Relaxed structures from a DFT study of the aqueous oxidation of the Ge-Te bond of GeH2(OH)-TeGeH3 (a cluster model of GeTe) by H2O2; 3 further explicit waters, multistep oxidation

They can include metastable forms and fragments. Learned potentials proposed many of the starting structures.

The reactants' complex (2 Ge, 14 H, 6 O and 1 Te atoms, singlet), relaxed in B3LYP-D4 in a continuum of water:
23
pbc="F F F"
O 0.765 0.825 1.657
Ge -0.708 1.74 2.214
Te -2.242 2.218 0.196
Ge -2.474 -0.294 -0.446
O 1.742 1.62 -0.806
O 0.943 2.643 -1.429
O 1.369 -2.659 -0.889
O 1.394 -0.432 -2.435
O 0.431 -1.863 1.538
H 1.107 1.154 0.791
H -1.344 0.784 3.232
H -0.265 3.087 2.81
H -2.571 -1.122 0.847
H -1.261 -0.729 -1.281
H -3.767 -0.405 -1.269
H 1.618 0.834 -1.425
H 0.059 2.53 -1.004
H 1.049 -2.39 0.012
H 2.252 -3.032 -0.746
H 0.499 -0.376 -2.804
H 1.388 -1.258 -1.882
H 0.543 -0.877 1.581
H -0.529 -1.999 1.538

The products' complex (2 Ge, 14 H, 6 O and 1 Te atoms, singlet), relaxed in B3LYP-D4 in a continuum of water:
23
pbc="F F F"
O -0.395 -2.022 0.426
Ge 0.232 -1.23 1.917
Te 2.829 0.161 0.209
Ge 1.497 0.691 -1.964
O 1.203 0.226 1.439
O -2.616 1.56 0.842
O -2.147 -0.456 -0.922
O 1.622 -3.232 -1.008
O -0.105 2.554 1.202
H -3.192 2.268 0.519
H -0.912 -0.644 2.748
H 1.152 -2.271 2.557
H 0.601 -0.495 -2.351
H 2.577 0.943 -3.031
H 0.651 1.952 -1.719
H -1.043 -1.453 -0.072
H -1.728 1.985 0.976
H -1.651 -0.077 -1.664
H -2.34 0.311 -0.323
H 0.854 -2.829 -0.537
H 2.316 -2.56 -0.896
H 0.195 2.917 0.354
H 0.4 1.702 1.297

An intermediate (2 Ge, 14 H, 6 O and 1 Te atoms, singlet), relaxed in B3LYP-D4 in a continuum of water:
23
pbc="F F F"
O 1.351 1.878 0.685
Ge 1.09 2.31 -1.011
Te -1.282 1.333 -1.846
Ge -2.322 1.274 0.598
O -0.148 -2.09 1.996
O -0.853 -0.604 -2.015
O 1.75 -0.595 1.023
O -1.98 -2.305 -0.092
O 1.597 -1.228 -1.445
H 1.54 0.858 0.835
H 2.111 1.69 -1.971
H 0.866 3.822 -1.103
H -2.425 2.761 0.956
H -1.347 0.491 1.473
H -3.685 0.601 0.42
H -0.557 -1.588 2.716
H 0.125 -0.794 -1.791
H 0.606 -1.498 1.656
H 2.617 -0.77 1.415
H -1.637 -1.688 -0.774
H -1.34 -2.224 0.653
H 2.204 -0.648 -1.928
H 1.72 -0.984 -0.448

An intermediate (2 Ge, 14 H, 6 O and 1 Te atoms, singlet), relaxed in B3LYP-D4 in a continuum of water:
23
pbc="F F F"
O 1.093 -0.044 2.954
Ge 2.03 0.107 1.433
Te 0.677 1.774 -0.158
Ge 1.973 0.954 -2.32
O -0.662 -1.874 -0.178
O -0.946 0.741 -0.418
O -2.554 0.888 1.683
O -1.632 0.509 -2.993
O -1.22 -1.399 2.505
H 0.252 -0.562 2.822
H 3.338 0.818 1.794
H 2.162 -1.245 0.718
H 1.464 1.827 -3.471
H 3.464 1.168 -2.027
H 1.593 -0.523 -2.469
H -0.72 -0.88 -0.311
H -1.98 0.883 0.86
H -1.804 -0.623 2.327
H -3.461 0.772 1.363
H -0.967 -0.086 -3.37
H -1.363 0.606 -2.037
H -1.012 -1.726 1.598
H 0.275 -2.086 -0.306

An intermediate (2 Ge, 14 H, 6 O and 1 Te atoms, singlet), relaxed in B3LYP-D4 in a continuum of water:
23
pbc="F F F"
O 1.783 0.02 0.657
Ge 0.527 0.237 1.841
Te -1.888 -0.421 0.797
Ge -1.254 -0.59 -1.758
O 1.771 -2.497 0.001
O -2.59 1.485 0.705
O 1.529 1.806 -1.22
O -0.814 -2.794 0.665
O -0.728 3.12 -0.464
H 0.162 -2.743 0.451
H 0.622 -0.743 3.027
H 0.276 1.702 2.246
H 0.231 -0.934 -1.868
H -2.156 -1.704 -2.305
H -1.607 0.787 -2.327
H 2.387 -2.959 0.588
H -1.901 2.073 0.298
H 1.648 1.084 -0.513
H 1.348 1.327 -2.042
H -0.426 3.798 0.158
H 1.844 -1.513 0.251
H -0.864 -3.183 1.552
H 0.099 2.641 -0.741

An intermediate (2 Ge, 14 H, 6 O and 1 Te atoms, singlet), relaxed in B3LYP-D4 in a continuum of water:
23
pbc="F F F"
O 1.21 0.472 1.354
Ge 0.269 -1.061 1.492
Te -1.83 -0.955 -0.112
Ge -1.053 0.956 -1.745
O -0.855 -2.346 -1.471
O -2.474 0.77 1.119
O -0.585 2.388 2.001
O 1.78 -1.944 -2.062
O 2.562 0.573 -1.011
H -0.677 2.484 2.96
H -0.311 -1.179 2.909
H 1.199 -2.18 1.023
H -0.229 0.275 -2.839
H -2.377 1.531 -2.263
H -0.267 1.963 -0.908
H -1.02 -3.242 -1.137
H -3.087 0.443 1.795
H -1.352 1.8 1.717
H 0.642 1.248 1.615
H 0.828 -2.072 -1.819
H 2.029 -1.07 -1.69
H 2.095 0.601 -0.139
H 3.504 0.544 -0.788

An intermediate (2 Ge, 14 H, 6 O and 1 Te atoms, singlet), relaxed in B3LYP-D4 in a continuum of water:
23
pbc="F F F"
O 0.654 1.147 0.132
Ge -0.72 1.488 -0.885
Te -2.107 -0.832 -1.2
Ge -2.776 -1.023 1.356
O 0.521 2.077 2.619
O -0.547 -2.085 -1.15
O 1.362 -1.134 -3.027
O 2.772 0.636 -1.37
O 0.897 -1.336 0.934
H 1.999 0.851 -0.764
H -1.782 2.395 -0.238
H -0.342 1.857 -2.329
H -4.206 -0.472 1.395
H -1.779 -0.182 2.156
H -2.69 -2.524 1.646
H 0.983 2.928 2.621
H 0 -1.882 -0.327
H 0.683 -1.492 -2.418
H 1.891 -0.523 -2.463
H 0.801 -0.361 0.691
H 0.573 1.759 1.67
H 3.401 0.15 -0.816
H 0.413 -1.441 1.767

A reactant or product on its own (2 Ge, 6 H, 2 O and 1 Te atoms, singlet), relaxed in B3LYP-D4 in a continuum of water:
11
pbc="F F F"
O -1.382 -0.794 1.127
Ge -1.2 0.994 1.35
O 0.519 1.415 0.998
Te 1.209 1.61 -0.909
Ge 1.401 -0.938 -1.412
H -1.397 -1.041 0.188
H -2.115 1.728 0.361
H -1.392 1.22 2.85
H 2.136 -1.61 -0.24
H 0.004 -1.557 -1.599
H 2.217 -1.029 -2.713
